Relaxed structures from a DFT study of MoBr4 adsorbed on Mo(110)

They can include metastable forms and reference structures, such as a clean host or a free molecule. Learned potentials proposed many of the starting structures, and made any amorphous part.

A slab (Br4Mo65), relaxed in rev-vdW-DF2 with the first 32 atoms held:
69
Lattice="10.9074 0 0 -3.6358 10.2836 0 0 0 22.5" pbc="T T F"
Mo 0 0 6
Mo 2.727 0 6
Mo 5.454 0 6
Mo 8.181 0 6
Mo -0.909 2.571 6
Mo 1.818 2.571 6
Mo 4.545 2.571 6
Mo 7.272 2.571 6
Mo -1.818 5.142 6
Mo 0.909 5.142 6
Mo 3.636 5.142 6
Mo 6.363 5.142 6
Mo -2.727 7.713 6
Mo 0 7.713 6
Mo 2.727 7.713 6
Mo 5.454 7.713 6
Mo 0.909 1.285 8.226
Mo 3.636 1.285 8.226
Mo 6.363 1.285 8.226
Mo 9.089 1.285 8.226
Mo 0 3.856 8.226
Mo 2.727 3.856 8.226
Mo 5.454 3.856 8.226
Mo 8.181 3.856 8.226
Mo -0.909 6.427 8.226
Mo 1.818 6.427 8.226
Mo 4.545 6.427 8.226
Mo 7.272 6.427 8.226
Mo -1.818 8.998 8.226
Mo 0.909 8.998 8.226
Mo 3.636 8.998 8.226
Mo 6.363 8.998 8.226
Mo 8.198 0.038 10.431
Mo 6.383 5.154 10.448
Mo -0.902 10.261 10.449
Mo 1.805 10.28 10.447
Mo 0.004 0.015 10.451
Mo -0.913 2.588 10.477
Mo 1.827 2.56 10.472
Mo 4.551 2.563 10.473
Mo 7.269 2.584 10.47
Mo 0.895 5.133 10.456
Mo 3.622 5.119 10.46
Mo 9.076 5.164 10.451
Mo 0.003 7.702 10.478
Mo 2.721 7.695 10.462
Mo 5.451 7.734 10.46
Mo 8.169 7.718 10.477
Mo 3.7 1.228 12.648
Mo 9.17 1.232 12.636
Mo 0.895 1.283 12.595
Mo 6.405 1.295 12.639
Mo 0.016 3.848 12.574
Mo 5.422 3.84 12.613
Mo 2.639 3.873 12.648
Mo 8.118 3.876 12.648
Mo 4.562 6.396 12.638
Mo -0.932 6.469 12.628
Mo -1.837 9.023 12.588
Mo 3.598 9.058 12.593
Mo 1.887 6.385 12.693
Mo 7.327 6.373 12.657
Mo 0.854 9.044 12.681
Mo 6.33 9.012 12.652
Mo 3.3 7.598 14.502
Br 7.902 2.179 14.75
Br 3.965 2.941 14.737
Br 0.722 7.422 14.937
Br 5.966 7.394 14.88

A slab (Br4Mo65), relaxed in rev-vdW-DF2 with the first 32 atoms held:
69
Lattice="10.9074 0 0 -3.6358 10.2836 0 0 0 22.5" pbc="T T F"
Mo 0 0 6
Mo 2.727 0 6
Mo 5.454 0 6
Mo 8.181 0 6
Mo -0.909 2.571 6
Mo 1.818 2.571 6
Mo 4.545 2.571 6
Mo 7.272 2.571 6
Mo -1.818 5.142 6
Mo 0.909 5.142 6
Mo 3.636 5.142 6
Mo 6.363 5.142 6
Mo -2.727 7.713 6
Mo 0 7.713 6
Mo 2.727 7.713 6
Mo 5.454 7.713 6
Mo 0.909 1.285 8.226
Mo 3.636 1.285 8.226
Mo 6.363 1.285 8.226
Mo 9.089 1.285 8.226
Mo 0 3.856 8.226
Mo 2.727 3.856 8.226
Mo 5.454 3.856 8.226
Mo 8.181 3.856 8.226
Mo -0.909 6.427 8.226
Mo 1.818 6.427 8.226
Mo 4.545 6.427 8.226
Mo 7.272 6.427 8.226
Mo -1.818 8.998 8.226
Mo 0.909 8.998 8.226
Mo 3.636 8.998 8.226
Mo 6.363 8.998 8.226
Mo 7.255 2.533 10.431
Mo -0.896 2.575 10.447
Mo 1.811 2.594 10.449
Mo 5.433 7.701 10.447
Mo 2.718 0.012 10.472
Mo 10.902 0.008 10.473
Mo 4.542 2.557 10.451
Mo 3.646 5.137 10.477
Mo 6.366 5.121 10.46
Mo -1.812 5.16 10.461
Mo 0.907 5.153 10.478
Mo -2.713 7.736 10.46
Mo 0.014 7.722 10.457
Mo 2.741 7.691 10.451
Mo 1.822 10.267 10.477
Mo 4.547 10.271 10.471
Mo 0.846 1.344 12.648
Mo 3.651 1.289 12.595
Mo 6.282 1.343 12.637
Mo 9.048 1.277 12.64
Mo 2.746 3.833 12.587
Mo 8.219 3.8 12.595
Mo 1.84 6.387 12.629
Mo 7.254 6.46 12.638
Mo -1.73 8.982 12.648
Mo 0.894 9.008 12.573
Mo 3.699 8.981 12.647
Mo 6.396 9.015 12.613
Mo 0.055 3.811 12.681
Mo 5.487 3.843 12.652
Mo -0.978 6.47 12.691
Mo 4.489 6.483 12.657
Mo 8.52 5.261 14.503
Br 7.551 0.395 14.75
Br -3.054 9.914 14.736
Br 0.191 5.436 14.936
Br 5.852 5.463 14.881

A slab (Br4Mo65), relaxed in rev-vdW-DF2 with the first 32 atoms held:
69
Lattice="10.9074 0 0 -3.6358 10.2836 0 0 0 22.5" pbc="T T F"
Mo 0 0 6
Mo 2.727 0 6
Mo 5.454 0 6
Mo 8.181 0 6
Mo -0.909 2.571 6
Mo 1.818 2.571 6
Mo 4.545 2.571 6
Mo 7.272 2.571 6
Mo -1.818 5.142 6
Mo 0.909 5.142 6
Mo 3.636 5.142 6
Mo 6.363 5.142 6
Mo -2.727 7.713 6
Mo 0 7.713 6
Mo 2.727 7.713 6
Mo 5.454 7.713 6
Mo 0.909 1.285 8.226
Mo 3.636 1.285 8.226
Mo 6.363 1.285 8.226
Mo 9.089 1.285 8.226
Mo 0 3.856 8.226
Mo 2.727 3.856 8.226
Mo 5.454 3.856 8.226
Mo 8.181 3.856 8.226
Mo -0.909 6.427 8.226
Mo 1.818 6.427 8.226
Mo 4.545 6.427 8.226
Mo 7.272 6.427 8.226
Mo -1.818 8.998 8.226
Mo 0.909 8.998 8.226
Mo 3.636 8.998 8.226
Mo 6.363 8.998 8.226
Mo 2.728 0.014 10.432
Mo 0.914 5.135 10.43
Mo -1.799 5.167 10.44
Mo 5.461 7.732 10.44
Mo 1.81 10.25 10.439
Mo 4.543 10.28 10.446
Mo -0.002 0.01 10.483
Mo -0.906 2.583 10.475
Mo 1.794 2.57 10.458
Mo 4.534 2.566 10.46
Mo 7.273 2.565 10.45
Mo 3.629 5.143 10.47
Mo 6.347 5.144 10.461
Mo -2.725 7.72 10.469
Mo 0.003 7.708 10.487
Mo 2.736 7.701 10.48
Mo 0.998 1.208 12.642
Mo 3.612 1.291 12.596
Mo 6.356 1.28 12.618
Mo 2.736 3.909 12.605
Mo 8.152 3.874 12.62
Mo -0.843 6.327 12.617
Mo 4.614 6.388 12.648
Mo 1.791 6.456 12.638
Mo 7.23 6.487 12.621
Mo 3.683 8.93 12.646
Mo -1.844 9.018 12.643
Mo 6.287 9.034 12.614
Mo 0.845 9.077 12.605
Mo 9.08 1.307 12.741
Mo 5.485 3.811 12.713
Mo -0.03 3.862 12.652
Mo 7.334 2.496 14.415
Br -2.148 7.312 14.712
Br 2.111 8.166 14.737
Br -0.19 2.156 14.798
Br 4.132 4.777 14.78

A slab (Br4Mo65), relaxed in rev-vdW-DF2 with the first 32 atoms held:
69
Lattice="10.9074 0 0 -3.6358 10.2836 0 0 0 22.5" pbc="T T F"
Mo 0 0 6
Mo 2.727 0 6
Mo 5.454 0 6
Mo 8.181 0 6
Mo -0.909 2.571 6
Mo 1.818 2.571 6
Mo 4.545 2.571 6
Mo 7.272 2.571 6
Mo -1.818 5.142 6
Mo 0.909 5.142 6
Mo 3.636 5.142 6
Mo 6.363 5.142 6
Mo -2.727 7.713 6
Mo 0 7.713 6
Mo 2.727 7.713 6
Mo 5.454 7.713 6
Mo 0.909 1.285 8.226
Mo 3.636 1.285 8.226
Mo 6.363 1.285 8.226
Mo 9.089 1.285 8.226
Mo 0 3.856 8.226
Mo 2.727 3.856 8.226
Mo 5.454 3.856 8.226
Mo 8.181 3.856 8.226
Mo -0.909 6.427 8.226
Mo 1.818 6.427 8.226
Mo 4.545 6.427 8.226
Mo 7.272 6.427 8.226
Mo -1.818 8.998 8.226
Mo 0.909 8.998 8.226
Mo 3.636 8.998 8.226
Mo 6.363 8.998 8.226
Mo -0.004 0.011 10.448
Mo 4.549 10.272 10.448
Mo 2.728 0.006 10.469
Mo -0.903 2.566 10.463
Mo 1.816 2.577 10.458
Mo 4.536 2.571 10.458
Mo 7.266 2.56 10.456
Mo 3.639 5.131 10.47
Mo 6.363 5.125 10.47
Mo -1.818 5.159 10.47
Mo 0.906 5.153 10.47
Mo -2.722 7.724 10.456
Mo 0.009 7.713 10.458
Mo 2.729 7.706 10.458
Mo 5.448 7.718 10.463
Mo 1.817 10.277 10.469
Mo 9.136 1.242 12.634
Mo 0.956 1.253 12.61
Mo 3.624 1.283 12.593
Mo 6.36 1.281 12.573
Mo 0.066 3.796 12.617
Mo 2.718 3.848 12.612
Mo 8.185 3.852 12.616
Mo 1.827 6.436 12.612
Mo 7.267 6.432 12.616
Mo 4.479 6.488 12.617
Mo -1.816 9.003 12.573
Mo 0.92 9.001 12.593
Mo 3.588 9.031 12.61
Mo 6.316 9.042 12.635
Mo 5.413 3.84 12.708
Mo -0.868 6.444 12.708
Mo 7.726 5.142 14.664
Br 9.426 2.971 14.831
Br 6.025 7.313 14.831
Br 5.704 3.684 15.334
Br -1.16 6.599 15.334

A slab (Br4Mo65), relaxed in rev-vdW-DF2 with the first 32 atoms held:
69
Lattice="10.9074 0 0 -3.6358 10.2836 0 0 0 22.5" pbc="T T F"
Mo 0 0 6
Mo 2.727 0 6
Mo 5.454 0 6
Mo 8.181 0 6
Mo -0.909 2.571 6
Mo 1.818 2.571 6
Mo 4.545 2.571 6
Mo 7.272 2.571 6
Mo -1.818 5.142 6
Mo 0.909 5.142 6
Mo 3.636 5.142 6
Mo 6.363 5.142 6
Mo -2.727 7.713 6
Mo 0 7.713 6
Mo 2.727 7.713 6
Mo 5.454 7.713 6
Mo 0.909 1.285 8.226
Mo 3.636 1.285 8.226
Mo 6.363 1.285 8.226
Mo 9.089 1.285 8.226
Mo 0 3.856 8.226
Mo 2.727 3.856 8.226
Mo 5.454 3.856 8.226
Mo 8.181 3.856 8.226
Mo -0.909 6.427 8.226
Mo 1.818 6.427 8.226
Mo 4.545 6.427 8.226
Mo 7.272 6.427 8.226
Mo -1.818 8.998 8.226
Mo 0.909 8.998 8.226
Mo 3.636 8.998 8.226
Mo 6.363 8.998 8.226
Mo 1.833 2.584 10.439
Mo 4.542 2.569 10.447
Mo 7.265 2.571 10.45
Mo -1.8 5.169 10.44
Mo 2.74 7.719 10.432
Mo 8.173 7.716 10.429
Mo 1.789 10.265 10.439
Mo 2.713 0.005 10.48
Mo -0.902 2.557 10.461
Mo 0.915 5.146 10.468
Mo 3.647 5.144 10.483
Mo 6.373 5.149 10.475
Mo -0.005 7.715 10.487
Mo 5.461 7.691 10.458
Mo -3.633 10.278 10.47
Mo 4.544 10.272 10.46
Mo 0.85 1.338 12.647
Mo 3.557 1.307 12.645
Mo 6.36 1.279 12.619
Mo 0.072 3.839 12.621
Mo 2.787 3.796 12.614
Mo 8.207 3.836 12.619
Mo 1.845 6.41 12.643
Mo -1.025 6.457 12.616
Mo 4.444 6.486 12.641
Mo -1.782 8.985 12.637
Mo 1.004 8.964 12.605
Mo 3.649 8.979 12.595
Mo 6.408 9.027 12.606
Mo 9.036 1.302 12.713
Mo 5.478 3.856 12.741
Mo 7.287 6.403 12.652
Mo 7.182 2.607 14.415
Br 0.338 5.556 14.711
Br -0.278 9.853 14.736
Br 10.399 0.349 14.78
Br 5.733 5.685 14.798

A slab (Br4Mo65), relaxed in rev-vdW-DF2 with the first 32 atoms held:
69
Lattice="10.9074 0 0 -3.6358 10.2836 0 0 0 22.5" pbc="T T F"
Mo 0 0 6
Mo 2.727 0 6
Mo 5.454 0 6
Mo 8.181 0 6
Mo -0.909 2.571 6
Mo 1.818 2.571 6
Mo 4.545 2.571 6
Mo 7.272 2.571 6
Mo -1.818 5.142 6
Mo 0.909 5.142 6
Mo 3.636 5.142 6
Mo 6.363 5.142 6
Mo -2.727 7.713 6
Mo 0 7.713 6
Mo 2.727 7.713 6
Mo 5.454 7.713 6
Mo 0.909 1.285 8.226
Mo 3.636 1.285 8.226
Mo 6.363 1.285 8.226
Mo 9.089 1.285 8.226
Mo 0 3.856 8.226
Mo 2.727 3.856 8.226
Mo 5.454 3.856 8.226
Mo 8.181 3.856 8.226
Mo -0.909 6.427 8.226
Mo 1.818 6.427 8.226
Mo 4.545 6.427 8.226
Mo 7.272 6.427 8.226
Mo -1.818 8.998 8.226
Mo 0.909 8.998 8.226
Mo 3.636 8.998 8.226
Mo 6.363 8.998 8.226
Mo 7.249 2.553 10.447
Mo 4.533 10.269 10.441
Mo -0.002 0.005 10.469
Mo 2.716 0.012 10.469
Mo 5.446 0.001 10.479
Mo 1.831 2.567 10.461
Mo 4.527 2.574 10.466
Mo 9.975 2.564 10.46
Mo -1.801 5.149 10.456
Mo 3.642 5.139 10.486
Mo 6.363 5.126 10.47
Mo 0.918 5.162 10.463
Mo -2.717 7.708 10.475
Mo 0.009 7.734 10.457
Mo 2.733 7.729 10.454
Mo 5.461 7.709 10.454
Mo 3.601 1.303 12.617
Mo 6.372 1.269 12.568
Mo 9.079 1.256 12.628
Mo 8.155 3.818 12.628
Mo 0.038 3.858 12.57
Mo 4.595 6.439 12.597
Mo 1.786 6.472 12.633
Mo 7.238 6.497 12.626
Mo -1.842 9.011 12.618
Mo 0.916 8.986 12.595
Mo 3.632 8.998 12.604
Mo 6.33 9.005 12.582
Mo 0.942 1.247 12.663
Mo 2.81 3.826 12.677
Mo 5.414 3.902 12.706
Mo -0.878 6.399 12.682
Mo -1.384 4.533 14.567
Br 1.54 4.901 14.845
Br -0.549 1.956 14.916
Br 6.873 3.69 15.029
Br -2.213 7.014 14.967
